Relaxed structures from a DFT study of these cases:
- Zr in place of one Ru atom in the top plane of the Ru(0001) surface
- Zr in place of one Ru atom 2.1 Å below the Ru(0001) surface
- Zr in place of one Ru atom 4.2 Å below the Ru(0001) surface

They can include metastable forms, forms that only their symmetry keeps from distorting, and reference structures, such as a clean host or a free molecule. Many lattices were held, and may come from another functional. Learned potentials proposed many of the starting structures, and made any amorphous part.

A slab (53 Ru and 1 Zr atoms), relaxed in rev-vdW-DF2 with the first 18 atoms held:
54
Lattice="8.127 0 0 -4.0635 7.0382 0 0 0 24.2" pbc="T T F"
Ru 0 1.564 5.5
Ru 2.709 1.564 5.5
Ru 5.418 1.564 5.5
Ru -1.355 3.91 5.5
Ru 1.354 3.91 5.5
Ru 4.064 3.91 5.5
Ru -2.709 6.256 5.5
Ru 0 6.256 5.5
Ru 2.709 6.256 5.5
Ru 1.355 0.782 7.637
Ru 4.064 0.782 7.637
Ru 6.772 0.782 7.637
Ru 0 3.128 7.637
Ru 2.709 3.128 7.637
Ru 5.418 3.128 7.637
Ru -1.355 5.474 7.637
Ru 1.355 5.474 7.637
Ru 4.064 5.474 7.637
Ru -0.001 1.565 9.761
Ru 2.71 1.565 9.761
Ru 5.418 1.566 9.752
Ru -1.356 3.909 9.751
Ru 1.354 3.908 9.755
Ru 4.065 3.909 9.751
Ru -2.709 6.255 9.761
Ru -0.002 6.257 9.755
Ru 2.711 6.257 9.755
Ru 1.354 0.782 11.933
Ru 4.064 0.785 11.916
Ru 6.772 0.786 11.916
Ru -0.003 3.127 11.916
Ru 2.712 3.127 11.916
Ru 5.418 3.128 11.948
Ru -1.357 5.472 11.916
Ru 1.354 5.474 11.925
Ru 4.066 5.472 11.916
Ru 1.355 3.915 14.044
Ru 0.004 6.254 14.044
Ru 2.705 6.254 14.044
Ru -0.005 1.567 14.07
Ru 2.714 1.568 14.07
Ru 5.418 1.583 14.068
Ru -1.37 3.901 14.068
Ru 4.079 3.902 14.067
Ru -2.709 6.251 14.071
Ru 4.031 0.737 16.119
Ru 6.805 0.737 16.119
Ru 1.354 0.783 16.145
Ru 0.056 3.123 16.119
Ru 2.653 3.123 16.119
Ru -1.331 5.526 16.119
Ru 1.354 5.475 16.093
Ru 4.04 5.526 16.119
Zr 5.419 3.128 16.523

A slab (53 Ru and 1 Zr atoms), relaxed in rev-vdW-DF2 with the first 18 atoms held:
54
Lattice="8.127 0 0 -4.0635 7.0382 0 0 0 24.2" pbc="T T F"
Ru 0 1.564 5.5
Ru 2.709 1.564 5.5
Ru 5.418 1.564 5.5
Ru -1.355 3.91 5.5
Ru 1.354 3.91 5.5
Ru 4.064 3.91 5.5
Ru -2.709 6.256 5.5
Ru 0 6.256 5.5
Ru 2.709 6.256 5.5
Ru 1.355 0.782 7.637
Ru 4.064 0.782 7.637
Ru 6.772 0.782 7.637
Ru 0 3.128 7.637
Ru 2.709 3.128 7.637
Ru 5.418 3.128 7.637
Ru -1.355 5.474 7.637
Ru 1.355 5.474 7.637
Ru 4.064 5.474 7.637
Ru 0.005 1.569 9.745
Ru 2.704 1.569 9.745
Ru -1.348 3.912 9.745
Ru 4.057 3.912 9.745
Ru 0.002 6.249 9.745
Ru 2.707 6.249 9.745
Ru 5.418 1.564 9.778
Ru 1.355 3.91 9.761
Ru -2.709 6.256 9.751
Ru 1.354 0.78 11.935
Ru 4.038 0.767 11.884
Ru 6.797 0.767 11.884
Ru -0.011 3.121 11.94
Ru 2.72 3.121 11.94
Ru 5.418 3.157 11.884
Ru -1.356 5.475 11.935
Ru 1.354 5.487 11.94
Ru 4.065 5.475 11.935
Ru 0.034 1.566 14.096
Ru 2.675 1.566 14.096
Zr 5.418 1.563 14.129
Ru -1.336 3.938 14.096
Ru 1.354 3.909 14.074
Ru 4.044 3.938 14.096
Ru -0.015 6.225 14.096
Ru 2.723 6.225 14.096
Ru -2.709 6.256 14.089
Ru 0.005 3.131 16.143
Ru 2.703 3.13 16.143
Ru 1.354 5.466 16.143
Ru 1.354 0.784 16.154
Ru 4.021 0.757 16.223
Ru 6.815 0.757 16.223
Ru 5.418 3.177 16.223
Ru -1.353 5.472 16.154
Ru 4.06 5.472 16.154

A slab (53 Ru and 1 Zr atoms), relaxed in rev-vdW-DF2 with the first 18 atoms held:
54
Lattice="8.127 0 0 -4.0635 7.0382 0 0 0 24.2" pbc="T T F"
Ru 0 1.564 5.5
Ru 2.709 1.564 5.5
Ru 5.418 1.564 5.5
Ru -1.355 3.91 5.5
Ru 1.354 3.91 5.5
Ru 4.064 3.91 5.5
Ru -2.709 6.256 5.5
Ru 0 6.256 5.5
Ru 2.709 6.256 5.5
Ru 1.355 0.782 7.637
Ru 4.064 0.782 7.637
Ru 6.772 0.782 7.637
Ru 0 3.128 7.637
Ru 2.709 3.128 7.637
Ru 5.418 3.128 7.637
Ru -1.355 5.474 7.637
Ru 1.355 5.474 7.637
Ru 4.064 5.474 7.637
Ru 2.709 1.538 9.724
Ru 1.332 3.923 9.724
Ru 4.085 3.923 9.724
Ru 0.007 1.568 9.77
Ru 5.41 1.569 9.769
Ru -1.355 3.911 9.763
Ru 2.709 6.247 9.769
Ru -2.709 6.256 9.763
Ru -0.001 6.256 9.763
Zr 2.709 3.128 11.942
Ru 1.33 0.744 11.962
Ru 4.088 0.744 11.962
Ru 6.772 0.782 11.952
Ru -0.046 3.126 11.962
Ru 5.463 3.127 11.962
Ru -1.355 5.474 11.966
Ru 1.333 5.515 11.962
Ru 4.085 5.515 11.962
Ru 0.004 1.566 14.102
Ru 5.415 1.567 14.102
Ru -1.354 3.913 14.123
Ru -2.707 6.255 14.123
Ru -0.002 6.255 14.123
Ru 2.709 6.253 14.103
Ru 2.709 1.551 14.163
Ru 1.342 3.918 14.163
Ru 4.076 3.918 14.163
Ru 1.342 0.777 16.188
Ru 4.076 0.777 16.188
Ru 6.773 0.783 16.162
Ru -0.012 3.122 16.188
Ru 2.709 3.129 16.183
Ru 5.43 3.121 16.188
Ru -1.355 5.475 16.175
Ru 1.355 5.489 16.188
Ru 4.063 5.49 16.188
